Relaxed structures from a DFT study of interstitial O at the coincidence interface of Al-terminated θ-CuAl2(001) with two sheets of graphene

They can include metastable forms and reference structures, such as a clean host or a free molecule. Learned potentials proposed many of the starting structures, and made any amorphous part.

A slab (Al60C80Cu30O), relaxed in r2SCAN+rVV10 with the first 58 atoms held:
171
Lattice="5.9905 5.9905 0 -11.981 5.9905 0 0 0 29.23" pbc="T T F"
C -1.664 1.918 9.841
C -3.055 2.309 9.832
C 0.729 2.502 9.838
C -0.66 2.914 9.816
C -5.859 3.106 9.823
C -1.061 4.307 9.814
C -2.451 4.716 9.832
C -7.655 4.902 9.823
C 1.332 4.911 9.85
C -9.041 5.315 9.835
C -0.06 5.302 9.836
C -5.254 5.507 9.826
C 3.722 5.499 9.838
C 2.335 5.91 9.822
C -11.84 6.102 9.85
C -2.864 6.102 9.829
C -4.254 6.506 9.815
C -9.45 6.704 9.817
C -10.842 7.105 9.822
C 1.934 7.302 9.817
C -8.452 7.706 9.832
C 0.545 7.71 9.835
C -4.659 7.897 9.829
C -6.044 8.309 9.832
C -2.257 8.504 9.838
C -8.843 9.097 9.841
C -1.26 9.5 9.814
C -6.454 9.7 9.814
C -7.846 10.1 9.816
C -5.459 10.701 9.836
C 1.737 3.51 9.893
C -3.456 3.708 9.882
C -4.858 4.113 9.86
C -6.648 5.902 9.86
C 4.729 6.506 9.893
C -0.46 6.701 9.895
C -1.862 7.109 9.878
C -7.053 7.305 9.882
C -3.652 8.898 9.878
C -4.059 10.301 9.895
Cu -1.098 0.675 12.141
Cu 1.895 3.673 12.141
Cu -3.961 3.789 12.129
Cu -6.971 6.799 12.129
Cu -0.973 6.787 12.128
Cu -3.974 9.788 12.128
Al -3.086 1.701 13.387
Al -0.11 2.755 13.391
Al -7.935 4.728 13.38
Al -1.942 4.727 13.384
Al 3.975 4.66 13.391
Al -10.982 5.792 13.383
Al -4.933 5.828 13.38
Al 1.022 5.769 13.383
Al -9.06 7.675 13.387
Al -3.03 7.73 13.375
Al -6.034 8.819 13.384
Al -0.043 8.815 13.38
O -1.929 2.498 4.981
C -1.71 1.754 6.199
C -2.146 3.24 6.2
C -0.29 1.369 6.426
C -3.566 3.625 6.427
C -1.103 4.232 6.445
C 3.24 6.753 6.447
C 0.671 2.382 6.456
C -4.526 2.611 6.458
C -5.922 3.007 6.503
C 0.255 3.799 6.468
C -6.325 4.397 6.506
C 2.656 4.383 6.533
C -7.718 4.796 6.512
C 1.268 4.795 6.521
C -3.941 5.005 6.491
C -5.33 5.406 6.509
C 3.657 5.383 6.515
C -10.506 5.578 6.511
C -1.521 5.601 6.515
C -11.895 5.979 6.492
C -2.927 6.005 6.5
C -8.118 6.188 6.513
C 0.868 6.189 6.522
C -9.511 6.587 6.506
C -0.52 6.601 6.535
C -5.728 6.795 6.514
C -7.122 7.194 6.517
C 1.881 7.184 6.47
C -3.326 7.385 6.512
C -4.723 7.792 6.513
C -9.914 7.977 6.502
C -0.93 7.994 6.524
C -2.319 8.392 6.52
C -7.526 8.583 6.52
C -8.916 8.98 6.523
C -5.123 9.182 6.514
C -6.52 9.589 6.512
C -2.724 9.781 6.517
C -4.118 10.18 6.516
C -6.919 10.97 6.501
Cu -1.041 0.731 14.517
Cu 1.951 3.73 14.519
Cu -3.998 3.766 14.506
Cu -6.995 6.763 14.504
Cu -1.005 6.763 14.509
Cu -3.997 9.755 14.51
Al 1.016 1.69 15.718
Al -1.968 2.795 15.707
Al -6.048 4.715 15.696
Al -0.078 4.703 15.717
Al -9.046 5.807 15.709
Al -3.055 5.809 15.711
Al 2.909 5.786 15.718
Al -4.951 7.705 15.709
Al 1.036 7.705 15.71
Al -7.963 8.791 15.706
Al -1.953 8.804 15.715
Al -6.062 10.686 15.715
Cu -1.028 0.75 16.914
Cu 1.969 3.743 16.916
Cu -4.008 3.759 16.907
Cu -7.002 6.753 16.905
Cu -1.011 6.753 16.91
Cu -4.007 9.749 16.911
Al -3.048 1.724 18.093
Al -0.058 2.782 18.102
Al -7.97 4.723 18.094
Al -1.979 4.723 18.096
Al 4.001 4.713 18.101
Al -10.972 5.782 18.093
Al -4.976 5.785 18.088
Al 1.011 5.781 18.095
Al -9.035 7.712 18.092
Al -3.041 7.718 18.09
Al -6.037 8.78 18.094
Al -0.048 8.781 18.095
Cu -1.018 0.754 19.311
Cu -4.01 3.755 19.304
Cu 1.975 3.752 19.312
Cu -7.006 6.751 19.303
Cu -1.016 6.751 19.308
Cu -4.01 9.744 19.308
Al 1.03 1.704 20.478
Al -1.96 2.805 20.471
Al -6.062 4.702 20.466
Al -0.074 4.703 20.477
Al -9.054 5.803 20.472
Al -3.065 5.802 20.473
Al 2.925 5.801 20.478
Al -4.958 7.695 20.471
Al 1.032 7.697 20.474
Al -7.952 8.796 20.471
Al -1.961 8.796 20.476
Al -6.061 10.69 20.475
Cu -4.012 3.753 21.748
Cu -7.008 6.749 21.749
Cu -1.014 0.757 21.759
Cu 1.978 3.755 21.758
Cu -1.018 6.75 21.757
Cu -4.011 9.743 21.753
Al -3.089 1.687 22.72
Al -0.099 2.834 22.72
Al -7.928 4.679 22.719
Al -1.94 4.676 22.719
Al 4.058 4.671 22.72
Al -10.914 5.826 22.717
Al -4.939 5.817 22.718
Al 1.064 5.833 22.717
Al -9.08 7.675 22.719
Al -3.103 7.663 22.713
Al -6.083 8.817 22.721
Al -0.096 8.826 22.718

A slab (Al60C80Cu30O), relaxed in r2SCAN+rVV10 with the first 58 atoms held:
171
Lattice="5.9905 5.9905 0 -11.981 5.9905 0 0 0 29.23" pbc="T T F"
C -1.664 1.918 9.841
C -3.055 2.309 9.832
C 0.729 2.502 9.838
C -0.66 2.914 9.816
C -5.859 3.106 9.823
C -1.061 4.307 9.814
C -2.451 4.716 9.832
C -7.655 4.902 9.823
C 1.332 4.911 9.85
C -9.041 5.315 9.835
C -0.06 5.302 9.836
C -5.254 5.507 9.826
C 3.722 5.499 9.838
C 2.335 5.91 9.822
C -11.84 6.102 9.85
C -2.864 6.102 9.829
C -4.254 6.506 9.815
C -9.45 6.704 9.817
C -10.842 7.105 9.822
C 1.934 7.302 9.817
C -8.452 7.706 9.832
C 0.545 7.71 9.835
C -4.659 7.897 9.829
C -6.044 8.309 9.832
C -2.257 8.504 9.838
C -8.843 9.097 9.841
C -1.26 9.5 9.814
C -6.454 9.7 9.814
C -7.846 10.1 9.816
C -5.459 10.701 9.836
C 1.737 3.51 9.893
C -3.456 3.708 9.882
C -4.858 4.113 9.86
C -6.648 5.902 9.86
C 4.729 6.506 9.893
C -0.46 6.701 9.895
C -1.862 7.109 9.878
C -7.053 7.305 9.882
C -3.652 8.898 9.878
C -4.059 10.301 9.895
Cu -1.098 0.675 12.141
Cu 1.895 3.673 12.141
Cu -3.961 3.789 12.129
Cu -6.971 6.799 12.129
Cu -0.973 6.787 12.128
Cu -3.974 9.788 12.128
Al -3.086 1.701 13.387
Al -0.11 2.755 13.391
Al -7.935 4.728 13.38
Al -1.942 4.727 13.384
Al 3.975 4.66 13.391
Al -10.982 5.792 13.383
Al -4.933 5.828 13.38
Al 1.022 5.769 13.383
Al -9.06 7.675 13.387
Al -3.03 7.73 13.375
Al -6.034 8.819 13.384
Al -0.043 8.815 13.38
O -10.561 6.438 4.977
C -10.343 5.695 6.196
C -10.78 7.181 6.196
C -0.218 1.576 6.422
C -8.923 5.31 6.421
C -9.738 8.172 6.444
C -5.395 10.694 6.442
C -2.978 2.348 6.501
C -4.37 2.747 6.507
C -0.594 2.956 6.485
C -1.983 3.357 6.503
C 1.826 3.552 6.512
C 0.42 3.955 6.496
C -4.771 4.139 6.507
C -6.164 4.538 6.501
C 2.827 4.552 6.526
C -2.381 4.745 6.508
C -3.774 5.145 6.51
C 0.021 5.336 6.508
C -1.375 5.743 6.509
C -6.567 5.928 6.497
C 2.417 5.945 6.515
C -7.963 6.324 6.452
C 1.028 6.343 6.512
C -4.179 6.534 6.513
C 4.812 6.553 6.453
C -5.568 6.931 6.516
C 3.416 6.948 6.497
C -1.775 7.133 6.51
C -3.172 7.54 6.509
C -8.379 7.741 6.465
C 0.623 7.732 6.509
C -0.77 8.131 6.508
C -5.978 8.324 6.526
C -7.366 8.737 6.513
C -3.571 8.921 6.497
C -4.977 9.325 6.511
C -1.169 9.519 6.503
C -2.557 9.92 6.486
C -7.767 10.13 6.513
C -6.753 11.126 6.464
Cu -1.041 0.732 14.517
Cu 1.951 3.73 14.519
Cu -3.998 3.766 14.506
Cu -6.995 6.763 14.504
Cu -1.005 6.763 14.509
Cu -3.997 9.755 14.51
Al 1.016 1.689 15.718
Al -1.968 2.795 15.708
Al -6.048 4.715 15.697
Al -0.078 4.703 15.717
Al -9.046 5.806 15.709
Al -3.055 5.809 15.711
Al 2.909 5.786 15.718
Al -4.951 7.705 15.709
Al 1.036 7.706 15.711
Al -7.963 8.791 15.706
Al -1.953 8.804 15.715
Al -6.062 10.686 15.715
Cu -1.028 0.75 16.914
Cu 1.969 3.743 16.916
Cu -4.007 3.759 16.908
Cu -7.002 6.753 16.905
Cu -1.011 6.753 16.91
Cu -4.007 9.749 16.91
Al -3.048 1.724 18.093
Al -0.058 2.782 18.102
Al -7.97 4.723 18.094
Al -1.979 4.723 18.096
Al 4.002 4.713 18.1
Al -10.972 5.782 18.093
Al -4.976 5.785 18.088
Al 1.012 5.781 18.094
Al -9.035 7.712 18.092
Al -3.042 7.717 18.09
Al -6.037 8.78 18.094
Al -0.048 8.781 18.095
Cu -1.018 0.754 19.311
Cu -4.01 3.755 19.304
Cu 1.975 3.752 19.311
Cu -7.006 6.751 19.303
Cu -1.016 6.751 19.308
Cu -4.01 9.745 19.308
Al 1.03 1.705 20.478
Al -1.96 2.805 20.472
Al -6.063 4.702 20.467
Al -0.074 4.703 20.476
Al -9.054 5.803 20.472
Al -3.065 5.802 20.474
Al 2.925 5.801 20.478
Al -4.958 7.695 20.471
Al 1.032 7.697 20.474
Al -7.952 8.796 20.471
Al -1.961 8.796 20.476
Al -6.061 10.69 20.475
Cu -4.012 3.753 21.749
Cu -7.008 6.749 21.749
Cu -1.014 0.757 21.759
Cu 1.978 3.755 21.757
Cu -1.018 6.75 21.757
Cu -4.011 9.743 21.753
Al -3.089 1.685 22.719
Al -0.098 2.834 22.721
Al -7.929 4.679 22.72
Al -1.94 4.675 22.719
Al 4.057 4.671 22.72
Al -10.913 5.827 22.717
Al -4.939 5.818 22.718
Al 1.063 5.832 22.717
Al -9.079 7.676 22.719
Al -3.103 7.664 22.714
Al -6.083 8.817 22.721
Al -0.097 8.827 22.718
